Relaxed structures: amorphous Ge88Ta12 oxide

A learned potential made each cell by melting and quenching, and DFT then relaxed it at 0 K.

A cell of the glass, with its volume free (Ge29O68Ta4), relaxed in r2SCAN+rVV10:
101
Lattice="11.8551 0 0 0 11.8551 0 0 0 11.8551" pbc="T T T"
O 7.26 7.317 0.159
Ge 8.513 8.534 0.314
Ge 4.38 9.047 0.597
O 3.457 7.561 0.677
O 3.904 4.2 0.915
O 8.388 2.127 0.992
Ge 6.863 2.983 1.085
O 3.284 10.326 1.101
O 3.962 1.213 1.179
O 7.176 4.7 1.157
Ge 11.618 3.081 1.54
O 5.779 9.093 1.683
O 1.469 2.939 1.756
Ta 3.346 2.889 1.903
O 1.178 6.169 1.891
O 9.043 8.779 1.966
O 10.863 1.626 2.142
Ge 2.639 7.107 2.145
Ge 3.643 11.654 2.152
Ge 9.151 1.369 2.37
O 8.775 11.533 2.355
O 6.068 2.52 2.608
O 11.091 4.392 2.614
O 2.152 8.541 3.087
O 2.324 0.371 3.187
O 3.706 6.155 3.165
Ge 8.727 9.997 3.173
Ge 0.389 5.508 3.326
Ge 5.622 9.651 3.339
O 4.963 11.283 3.264
O 3.71 3.338 3.718
O 8.584 2.155 3.858
O 7.207 9.709 4.011
Ge 6.965 2.802 4.107
O 4.682 8.476 4.208
Ge 3.304 4.921 4.342
O 11.538 6.729 4.376
O 6.939 4.49 4.514
O 1.547 4.83 4.499
Ge 3.013 8.75 4.618
O 9.7 9.919 4.618
Ge 1.976 11.771 4.853
O 0.314 11.246 5.018
O 2.937 10.356 5.295
O 6.335 2.094 5.574
O 4.306 5.167 5.736
O 6.68 6.853 5.673
O 2.332 7.507 5.665
Ge 6.064 5.235 5.833
Ge 0.593 7.248 5.809
O 2.367 1.28 5.878
Ge 8.948 10.122 6.213
O 7.771 11.418 6.244
O 11.632 8.672 6.337
Ge 11.82 10.404 6.542
O 9.902 4.46 6.615
O 5.525 9.24 6.586
O 11.663 2.082 6.667
O 8.349 8.664 6.945
Ta 6.958 1.051 7.008
Ge 6.719 8.026 6.959
O 5.271 0.142 7.1
O 0.421 6.074 7.118
Ge 1.517 2.052 7.207
Ge 10.224 2.834 7.248
O 10.239 10.821 7.156
O 8.785 1.939 7.268
O 2.222 3.663 7.382
O 6.345 4.66 7.485
O 1.167 10.857 7.648
Ge 10.785 5.479 7.751
Ge 5.089 10.397 7.823
O 6.303 7.29 8.508
O 3.559 10.018 8.477
O 3.886 5.618 8.739
O 9.878 6.645 8.662
O 1.618 1.365 8.788
O 6.683 1.554 8.839
O 11.086 3.931 8.789
Ge 5.649 5.673 8.781
Ge 3.066 4.062 8.886
O 6.535 10.357 8.879
Ta 2.283 11.364 9.175
O 4.337 2.98 9.319
O 3.922 0.387 9.874
Ta 5.343 1.554 10.165
O 1.881 4.034 10.202
Ge 0.179 4.185 10.385
O 6.19 5.185 10.357
Ge 10.098 6.532 10.427
O 11.723 5.895 10.594
Ge 6.437 10.37 10.634
O 1.488 10.75 10.586
O 8.976 5.295 10.948
O 5.098 9.245 10.896
O 6.183 0.115 11.227
O 9.959 8.01 11.301
O 7.979 9.951 11.342
O 5.886 2.691 11.58
Ge 7.357 5.641 11.557
O 11.313 3.244 11.661

A cell of the glass, with its volume free (Ge29O68Ta4), relaxed in r2SCAN+rVV10:
101
Lattice="11.6331 0 0 0 11.6331 0 0 0 11.6331" pbc="T T T"
Ge 5.243 0.264 0.074
O 0.122 7.452 0.172
Ge 8.53 0.237 0.307
O 0.683 3.705 0.449
O 3.533 3.562 0.473
O 7.743 5.591 0.571
Ge 9.463 5.955 0.717
Ta 10.639 8.983 0.704
O 9.309 10.315 0.725
Ge 6.485 6.743 0.949
O 2.45 8.332 0.928
O 9.392 7.634 1.161
O 5.99 3.255 1.53
O 5.033 5.893 1.452
O 4.68 0.534 1.673
O 8.355 0.826 2.018
Ge 0.059 4.071 2.025
O 10.302 5.126 2.01
O 2.214 10.838 2.08
O 7.001 7.801 2.218
O 0.029 9.269 2.239
Ge 1.8 9.161 2.334
O 2.435 1.937 2.641
Ge 5.427 4.56 2.571
Ge 3.27 0.409 2.714
O 11.084 2.663 2.902
O 1.484 4.665 2.885
O 6.465 10.364 2.877
Ge 7.413 0.152 3.283
O 6.739 5.296 3.464
Ge 6.304 8.726 3.468
Ge 2.542 3.426 3.557
O 4.175 4.029 3.653
O 4.625 8.47 3.795
O 6.229 1.245 3.986
O 1.991 8.529 3.969
O 8.569 3.368 4.16
O 3.744 11.546 4.316
Ge 10.238 2.939 4.415
O 8.346 11.192 4.725
Ge 7.531 4.585 4.853
O 7.281 8.489 4.935
Ge 3.372 8.106 4.963
Ge 5.17 0.473 5.176
O 2.027 3.042 5.171
O 3.516 6.388 5.3
O 10.235 1.478 5.379
O 11.045 4.177 5.357
O 8.435 5.782 5.742
O 6.158 4.113 5.778
Ge 7.434 10.001 5.77
O 5.813 10.649 5.941
Ge 0.871 3.796 6.26
O 4.584 1.578 6.36
O 7.453 1.672 6.384
O 3.302 8.926 6.547
Ta 8.947 0.803 6.608
Ge 3.186 5.58 6.84
Ge 5.281 3.089 6.856
O 1.448 5.316 6.907
O 3.823 4.015 7.143
O 8.424 10.532 7.12
O 0.522 2.554 7.425
Ge 8.466 6.326 7.397
O 8.436 8.101 7.387
O 10.04 5.925 8.043
O 3.794 6.586 8.132
Ge 3.701 8.328 8.167
O 9.408 1.356 8.317
O 7.057 5.798 8.326
O 6.056 2.946 8.393
O 10.536 10.282 8.466
O 5.306 8.927 8.646
Ge 9.089 9.254 8.582
Ge 0.644 2.325 9.146
Ge 6.884 4.261 9.191
O 0.639 7.027 9.35
O 0.858 0.581 9.383
O 8.511 3.754 9.396
Ge 10.597 6.633 9.553
O 2.731 8.673 9.578
O 7.765 9.911 9.565
O 2.027 3.267 9.7
Ge 9.276 2.223 9.888
O 9.671 8.125 9.902
Ge 11.23 11.107 9.874
O 10.894 2.908 10.012
Ta 6.097 9.45 10.266
O 5.802 4.565 10.554
O 9.973 0.444 10.682
O 5.215 1.735 10.798
O 10.174 5.51 10.828
O 4.604 10.54 10.789
Ta 1.768 7.563 10.868
O 2.457 5.838 11.037
O 0.164 9.881 10.982
O 8.124 1.837 11.194
Ge 2.143 4.114 11.224
O 6.14 7.877 11.253
Ge 5.195 3.297 11.597
O 6.853 11.091 11.623

A cell of the glass, with its volume free (Ge29O68Ta4), relaxed in r2SCAN+rVV10:
101
Lattice="11.6448 0 0 0 11.6448 0 0 0 11.6448" pbc="T T T"
O 4.564 0.055 0.403
O 5.738 5.913 0.563
Ge 7.338 5.221 0.68
O 8.554 6.447 0.726
O 1.767 5.765 0.898
O 9.788 8.9 0.946
Ge 0.053 5.317 0.979
Ge 4.236 1.698 1.068
O 4.156 8.389 1.119
Ge 7.466 2.337 1.51
O 5.726 2.509 1.473
Ge 5.081 7.038 1.719
Ta 2.709 9.539 1.714
O 7.9 4.004 1.855
Ge 9.515 7.381 1.857
O 0.035 3.884 2.045
O 11.046 6.584 2.017
Ge 2.305 6.351 2.483
O 3.406 1.469 2.57
O 6.447 7.517 2.642
O 1.951 8.062 2.566
O 1.239 10.496 2.637
O 8.131 1.203 2.661
O 3.999 6.05 2.685
O 3.921 10.405 2.926
O 7.506 10.059 3.278
O 8.933 7.649 3.441
Ge 7.333 0.047 3.698
Ge 4.071 0.302 3.707
Ge 0.523 4.162 3.742
O 1.425 5.673 3.808
O 5.75 0.639 4.071
O 10.325 10.311 4.111
Ge 0.385 10.762 4.113
Ta 7.239 8.293 4.194
O 0.301 0.849 4.355
O 1.778 3.14 4.467
O 10.8 4.21 4.803
O 5.512 9.049 4.816
O 3.118 0.617 5.12
Ge 1.649 1.576 5.196
O 8.273 0.1 5.359
O 6.9 6.857 5.416
O 3.308 7.227 5.372
Ge 9.472 10.255 5.625
O 8.377 8.967 5.701
O 0.804 10.03 5.659
Ge 4.385 8.496 5.992
O 6.584 2.052 6.263
O 8.868 5.065 6.377
O 0.928 5.307 6.375
O 3.366 9.837 6.517
Ge 2.198 6.481 6.554
O 5.979 4.707 6.653
Ta 10.732 4.782 6.684
Ge 7.33 5.799 6.695
Ge 7.299 0.596 6.834
O 1.361 1.355 6.909
Ge 1.734 9.52 7.045
O 5.985 11.116 7.022
O 1.287 7.829 7.248
O 10.277 10.551 7.157
O 10.864 3.126 7.531
Ge 5.938 3.187 7.452
O 5.235 8.312 7.565
O 3.41 5.933 7.688
O 4.333 2.866 8.008
Ge 6.024 9.767 8.136
Ge 0.386 1.991 8.189
O 10.619 5.934 8.21
O 8.312 0.538 8.263
O 7.708 9.255 8.251
O 7.341 6.345 8.387
O 7.287 3.004 8.596
O 1.568 10.01 8.745
Ge 9.814 11.335 8.672
O 11.092 0.821 9.065
O 1.525 2.809 9.233
Ge 7.938 7.749 9.156
O 1.265 5.625 9.403
Ge 2.942 6.034 9.382
O 3.325 0.769 9.506
Ta 3.346 2.774 9.69
Ge 11.37 6.434 9.73
O 9.66 7.7 9.71
O 5.5 10.394 9.7
O 3.155 7.712 9.92
O 3.757 4.646 10.052
Ge 1.805 8.856 10.093
O 9.683 10.51 10.204
Ge 4.732 0.179 10.296
O 5.48 1.895 10.25
Ge 7.057 2.771 10.305
O 0.315 7.99 10.418
O 7.53 8.468 10.75
O 7.28 4.429 10.765
Ge 9.251 8.987 10.958
O 10.867 5.354 11.087
O 7.96 1.833 11.507
O 2.129 9.807 11.545
O 3.24 2.574 11.613

A cell of the glass, with its volume free (Ge29O68Ta4), relaxed in r2SCAN+rVV10:
101
Lattice="11.5967 0 0 0 11.5967 0 0 0 11.5967" pbc="T T T"
Ge 3.061 10.585 0.134
O 0.548 1.391 0.289
O 3.84 4.527 0.364
O 3.32 8.86 0.36
O 6.915 9.784 0.742
O 1.767 6.407 0.927
O 11.289 10.379 0.853
Ge 0.05 6.238 1.246
O 10.732 7.747 1.158
O 9.042 4.051 1.446
Ge 0.639 0.117 1.519
O 2.398 11.401 1.532
O 6.313 4.603 1.58
Ge 4.664 5.122 1.786
O 4.649 6.87 1.836
Ge 7.668 4.049 2.527
Ta 6.71 9.917 2.587
O 4.821 9.569 2.74
O 11.375 0.865 2.874
O 0.002 5.63 2.895
O 7.465 2.396 3.008
O 2.393 8.074 3.048
Ge 4.149 7.993 3.08
O 3.802 4.589 3.196
O 8.534 10 3.234
O 6.459 0.037 3.329
O 6.811 8.032 3.277
O 1.127 10.41 3.52
O 9.444 7.128 3.938
O 7.863 5.046 3.971
Ge 11.056 6.543 4.272
Ge 1.621 8.948 4.337
Ge 0.116 11.569 4.354
Ta 7.014 1.429 4.612
O 3.2 2.377 4.677
Ta 7.696 7.167 4.665
Ge 4.1 3.876 4.754
O 4.375 7.809 4.806
O 0.271 7.973 4.829
O 5.805 3.429 4.95
Ge 8.897 10.215 4.936
O 10.59 10.524 5.185
O 8.226 0.185 5.357
O 6.171 6.114 5.444
O 0.81 0.981 5.572
O 8.098 2.803 5.645
O 8.116 8.786 5.646
O 5.571 1.018 5.744
O 11.136 5.563 5.742
O 2.308 9.644 5.788
Ge 2.346 1.647 6.03
Ta 7.229 4.415 5.96
O 3.812 5.02 6.039
Ge 4.292 6.724 6.19
O 8.471 5.98 6.262
O 2.631 7.139 6.886
O 3.193 0.424 6.959
O 2.05 3.073 6.976
Ge 10.055 6.019 7.042
Ge 4.92 0.244 7.144
O 5.603 10.236 7.219
Ge 2.175 8.772 7.328
O 5.303 7.385 7.523
O 9.698 10.482 7.728
O 10.85 1.955 7.804
O 6.903 4.3 7.825
O 10.08 7.569 7.786
O 0.656 9.298 7.997
O 9.774 4.662 8.081
O 8.35 1.304 8.316
Ge 5.034 8.931 8.277
Ge 9.924 0.527 8.37
O 5.409 1.189 8.538
Ge 10.59 9.106 8.454
O 3.343 9.342 8.526
Ge 2.094 3.25 8.697
Ge 10.725 3.402 8.805
O 0.673 4.182 9.104
O 3.584 3.992 9.166
Ge 6.947 1.344 9.357
O 1.962 1.664 9.387
Ge 6.991 4.48 9.592
O 10.951 0.092 9.728
O 5.906 9.027 9.796
O 5.712 5.557 10.047
O 3.214 6.694 10.099
O 10.04 9.059 10.136
O 6.857 2.849 10.246
Ge 0.896 0.676 10.326
O 9.948 2.989 10.339
Ge 4.047 5.178 10.349
O 8.332 5.243 10.435
O 7.24 11.585 10.406
O 1.869 10.819 10.466
O 0.89 8.224 10.617
Ge 6.103 10.365 10.9
Ge 2.333 7.558 11.328
O 4.639 11.224 11.33
Ge 9.511 4.35 11.395
Ge 11.134 8.932 11.505
O 11.019 5.21 11.582

A cell of the glass, with its volume free (Ge29O68Ta4), relaxed in r2SCAN+rVV10:
101
Lattice="11.7785 0 0 0 11.7785 0 0 0 11.7785" pbc="T T T"
O 7.244 6.564 0.041
Ge 8.252 8.002 0.011
O 2.527 1.009 0.142
O 10.027 4.329 0.191
Ge 5.525 6.673 0.259
O 5.122 4.949 0.495
Ge 1.619 9.632 0.456
Ge 6.345 3.633 0.646
O 2.523 6.093 0.646
Ge 0.839 6.617 0.654
O 0.657 8.305 1.015
O 0.21 1.479 1.062
O 9.206 1.784 1.137
O 5.754 2.051 1.072
O 3.387 3.359 1.209
Ge 6.483 0.454 1.299
Ge 9.197 3.507 1.451
O 7.948 8.856 1.512
O 5.117 11.176 1.615
Ta 1.952 2.172 1.662
O 5.138 7.625 1.667
O 7.58 4.13 1.8
O 2.49 10.282 1.804
O 9.967 10.778 1.815
O 11.729 5.979 2.01
Ge 9.33 0.555 2.394
Ge 9.165 9.434 2.621
O 7.582 0.319 2.663
O 1.138 3.485 2.79
O 10.129 3.714 2.894
Ta 3.734 11.256 2.913
O 2.592 0.999 2.977
Ge 11.639 4.61 3.046
Ge 4.934 7.15 3.344
O 10.01 8.073 3.443
O 3.18 7.323 3.526
O 5.605 5.553 3.577
O 10.178 0.78 3.892
O 4.959 0.484 4.032
O 6.591 2.986 4.191
O 8.536 9.96 4.222
O 3.554 10.021 4.331
O 8.451 5.274 4.434
O 5.746 8.282 4.403
Ge 6.806 4.682 4.519
Ge 2.632 8.562 4.647
O 11.343 5.039 4.715
O 0.971 9.12 4.68
Ge 9.339 8.569 5.035
Ta 5.439 1.841 5.218
Ge 9.769 4.435 5.265
O 9.377 2.725 5.378
O 3.991 2.703 5.61
Ta 10.13 0.977 5.815
O 8.098 7.684 5.881
Ge 6.478 8.346 5.998
O 11.558 11.451 6.017
Ge 0.2 9.761 6.145
O 6.467 4.669 6.249
O 3.04 7.81 6.164
O 10.481 8.868 6.305
O 8.678 0.028 6.453
O 6.39 9.988 6.56
O 6.104 1.002 6.823
O 9.987 4.831 6.975
O 5.727 7.341 7.203
Ge 7.116 11.431 7.204
O 10.794 1.962 7.366
O 3.96 5.163 7.391
Ge 5.64 5.613 7.441
O 1.137 9.374 7.578
Ge 2.445 8.206 7.756
Ge 10.058 3.419 8.014
O 8.395 3.128 8.521
O 1.673 3.823 8.496
O 3.779 9.024 8.526
O 1.995 6.748 8.634
Ge 2.787 5.166 8.662
O 7.435 11.325 8.901
O 6.305 5.207 8.996
O 10.933 3.871 9.493
Ge 7.73 4.386 9.545
O 8.951 5.66 9.716
Ge 0.739 3.198 9.847
O 0.523 1.451 9.891
O 3.643 4.783 10.153
Ge 4.174 8.938 10.214
Ge 6.947 10.567 10.388
O 7.846 9.063 10.46
O 5.224 10.285 10.527
O 4.888 7.379 10.586
O 7.237 3.457 10.94
O 0.145 6.06 10.89
Ge 10.184 5.745 10.959
O 2.659 8.954 11.03
Ge 0.876 0.647 11.407
O 1.41 3.637 11.433
O 0.534 10.723 11.386
O 9.838 7.321 11.731
O 7.348 11.694 11.651
Ge 2.997 4.532 11.753

A cell of the glass, with its volume free (Ge29O68Ta4), relaxed in r2SCAN+rVV10:
101
Lattice="11.6615 0 0 0 11.6615 0 0 0 11.6615" pbc="T T T"
O 2.076 9.188 0.055
Ge 11.223 11.574 0.233
O 7.745 1.323 0.306
O 4.666 10.208 0.318
Ta 4.557 4.512 0.387
O 9.279 7.724 0.364
Ge 0.996 7.792 0.569
O 6.277 7.988 0.644
O 2.844 3.881 0.67
Ge 1.154 4.385 0.702
O 5.863 3.282 0.958
O 1.101 6.1 0.996
O 9.344 3.473 1.115
O 9.958 10.732 1.126
Ge 3.417 9.445 1.245
O 0.743 0.647 1.324
Ge 7.844 7.748 1.349
Ge 6.65 1.867 1.563
O 3.241 7.724 1.627
O 0.48 8.686 1.968
O 0.452 3.561 2.052
O 4.738 5.411 2.15
O 7.89 6.208 2.205
O 5.767 0.675 2.42
O 8.017 9.077 2.443
Ge 0.387 1.863 2.531
Ge 9.213 10.334 2.668
Ge 9.223 3.017 2.807
O 3.389 10.208 2.823
Ge 4.117 6.828 2.892
O 10.376 1.734 3.11
O 7.588 2.37 3.055
O 10.556 6.803 3.215
Ge 9.01 6.067 3.541
O 5.239 8.064 3.487
Ge 11.367 8.329 3.491
O 8.276 11.518 3.511
O 10.374 9.718 3.823
O 1.426 1.62 3.87
O 9.355 4.378 3.881
Ge 4.431 9.521 4.095
O 2.978 6.472 4.192
Ta 6.65 0.56 4.252
O 5.602 10.688 4.601
O 5.439 2.009 4.843
O 0.772 8.235 4.837
O 8.228 6.877 4.88
Ge 2.329 7.662 5.331
O 3.439 9.033 5.464
O 0.116 3.321 5.632
O 0.548 11.512 5.694
Ta 1.144 1.696 5.776
O 7.327 0.596 6.047
O 2.915 2.052 6.123
Ge 4.63 2.064 6.371
O 10.224 5.682 6.358
Ge 9.043 6.978 6.413
Ge 10.648 4.031 6.737
O 9.888 8.488 6.702
O 1.978 6.892 6.844
O 9.331 2.887 6.967
O 4.966 0.591 7.273
O 4.986 3.466 7.361
Ge 0.088 11.345 7.416
O 7.788 7.067 7.639
O 7.532 10.038 7.644
O 0.541 1.379 7.653
O 10.027 11.146 7.683
Ta 6.715 0.093 7.841
Ge 9.211 9.612 7.877
O 0.953 10.02 8.14
O 7.521 4.471 8.239
O 11.242 4.074 8.365
O 4.054 5.957 8.439
Ge 8.446 3.006 8.475
Ge 2.529 6.87 8.503
O 2.44 3.497 8.625
O 7.583 1.52 8.667
Ge 4.073 4.196 8.668
Ge 7.981 5.969 8.99
Ge 1.005 4.252 9.294
O 2.563 8.356 9.362
O 1.415 5.939 9.486
O 9.357 9.095 9.549
O 9.634 6.24 9.569
O 5.924 11.256 9.555
O 5.232 8.622 9.701
Ge 1.678 9.879 9.768
O 3.125 10.905 9.768
O 9.015 3.35 10.091
O 4.761 3.839 10.228
Ge 4.69 10.251 10.201
O 6.939 6.282 10.328
Ge 9.975 7.735 10.442
O 0.311 10.747 10.57
Ge 5.647 7.354 10.796
O 0.021 7.936 10.764
O 0.47 3.76 10.894
O 10.427 1.232 11.064
O 4.38 6.256 11.265
Ge 9.131 2.302 11.468
